Relaxed structures: Fd-3m TiW(110) [bcc (110)] on F-43m ScNiBi(110)

1 cell of TiW(110) on 1 of ScNiBi(110), with [1-10] along [1-10]; the film is strained by −2.3% and −2.3% in the plane and +2.6% along its normal. The learned potential PET-MAD placed the film on the substrate, for up to three pairs of terminations. DFT then relaxed up to 6 Å on each side of the interface, with the rest of the substrate held and the rest of the film rigid, and the same atoms of each slab alone.

The interface (11 Bi, 11 Ni, 11 Sc, 12 Ti and 12 W atoms), relaxed in r2SCAN+rVV10:
57
Lattice="4.3807 0 0 0 6.1952 0 0 0 50.4" pbc="T T F"
Bi 0.001 3.163 7.268
Sc 4.378 0.108 7.574
Ni 2.191 1.647 7.645
Sc 2.192 3.093 9.591
Ni 0 4.637 9.635
Bi 2.188 6.178 9.672
Sc 0 0.001 11.838
Ni 2.192 1.552 11.843
Bi 0 3.099 11.825
Bi 2.19 0 14.009
Sc 2.19 3.098 14.009
Ni 0 4.646 14.009
Sc 0 0 16.199
Ni 2.19 1.549 16.199
Bi 0 3.098 16.199
Bi 2.19 0 18.389
Sc 2.19 3.098 18.389
Ni 0 4.646 18.389
Sc 0 0 20.58
Ni 2.19 1.549 20.58
Bi 0 3.098 20.58
Bi 2.19 0 22.77
Sc 2.19 3.098 22.77
Ni 0 4.646 22.77
Bi 0.001 3.085 24.939
Ni 2.191 1.546 24.961
Sc 0.001 6.19 24.957
Sc 2.192 3.1 27.127
Ni 0.002 4.641 27.079
Bi 2.192 0.012 27.161
Bi 0.003 3.154 29.29
Sc 0.003 6.194 29.281
Ni 2.194 1.531 29.569
Ti 2.195 3.186 31.504
Ti 0.005 1.528 31.704
W 2.195 6.19 31.733
W 0.005 4.733 31.783
Ti 0.006 0.053 34.04
W 2.196 1.595 33.953
W 0.006 3.118 33.981
Ti 2.196 4.662 33.981
W 2.196 0.029 36.273
Ti 0.006 1.586 36.25
Ti 2.196 3.117 36.27
W 0.006 4.673 36.271
Ti 0.006 0.019 38.567
W 2.195 1.569 38.567
W 0.008 3.122 38.565
Ti 2.198 4.671 38.567
Ti 0.007 1.562 40.827
Ti 2.196 3.126 40.828
W 2.196 0.01 40.868
W 0.005 4.678 40.868
W 2.195 1.568 42.981
W 0.008 3.116 42.976
Ti 0.006 0.04 43.174
Ti 2.196 4.649 43.176

The slab of F-43m ScNiBi(110) alone (11 Bi, 11 Ni and 11 Sc atoms), relaxed in r2SCAN+rVV10:
33
Lattice="4.3807 0 0 0 6.1952 0 0 0 35.84" pbc="T T F"
Bi 0.001 3.163 6.794
Sc 4.378 0.108 7.101
Ni 2.191 1.647 7.172
Sc 2.192 3.093 9.118
Ni 0 4.637 9.162
Bi 2.188 6.178 9.199
Sc 0 0.001 11.364
Ni 2.192 1.552 11.37
Bi 0 3.099 11.351
Bi 2.19 0 13.535
Sc 2.19 3.098 13.535
Ni 0 4.646 13.535
Sc 0 0 15.726
Ni 2.19 1.549 15.726
Bi 0 3.098 15.726
Bi 2.19 0 17.916
Sc 2.19 3.098 17.916
Ni 0 4.646 17.916
Sc 0 0 20.107
Ni 2.19 1.549 20.107
Bi 0 3.098 20.107
Bi 2.19 0 22.297
Sc 2.19 3.098 22.297
Ni 0 4.646 22.297
Sc 0 0.014 24.473
Ni 2.19 1.549 24.468
Bi 0 3.106 24.498
Bi 2.19 6.174 26.636
Sc 2.191 3.096 26.715
Ni 4.38 4.691 26.674
Sc 4.38 0.145 28.716
Ni 2.19 1.641 28.656
Bi 0 3.225 29.065

The strained slab of Fd-3m TiW(110) [bcc (110)] alone (12 Ti and 12 W atoms), relaxed in r2SCAN+rVV10:
24
Lattice="4.3807 0 0 0 6.1952 0 0 0 25.6" pbc="T T F"
Ti 0.014 1.531 6.984
Ti 2.204 3.16 6.985
W 0.014 4.697 7.226
W 2.204 6.187 7.227
W 2.204 1.583 9.344
W 0.014 3.108 9.343
Ti 0.014 0.025 9.376
Ti 2.204 4.666 9.377
Ti 0.014 1.589 11.616
Ti 2.204 3.103 11.616
W 2.204 0.03 11.653
W 0.014 4.661 11.653
Ti 0.014 0.02 13.947
W 2.203 1.569 13.947
W 0.015 3.122 13.945
Ti 2.206 4.672 13.947
W 2.204 0.011 16.248
Ti 0.015 1.563 16.207
Ti 2.204 3.126 16.208
W 0.013 4.679 16.248
W 2.203 1.569 18.361
W 0.016 3.117 18.356
Ti 0.014 0.04 18.554
Ti 2.204 4.65 18.556
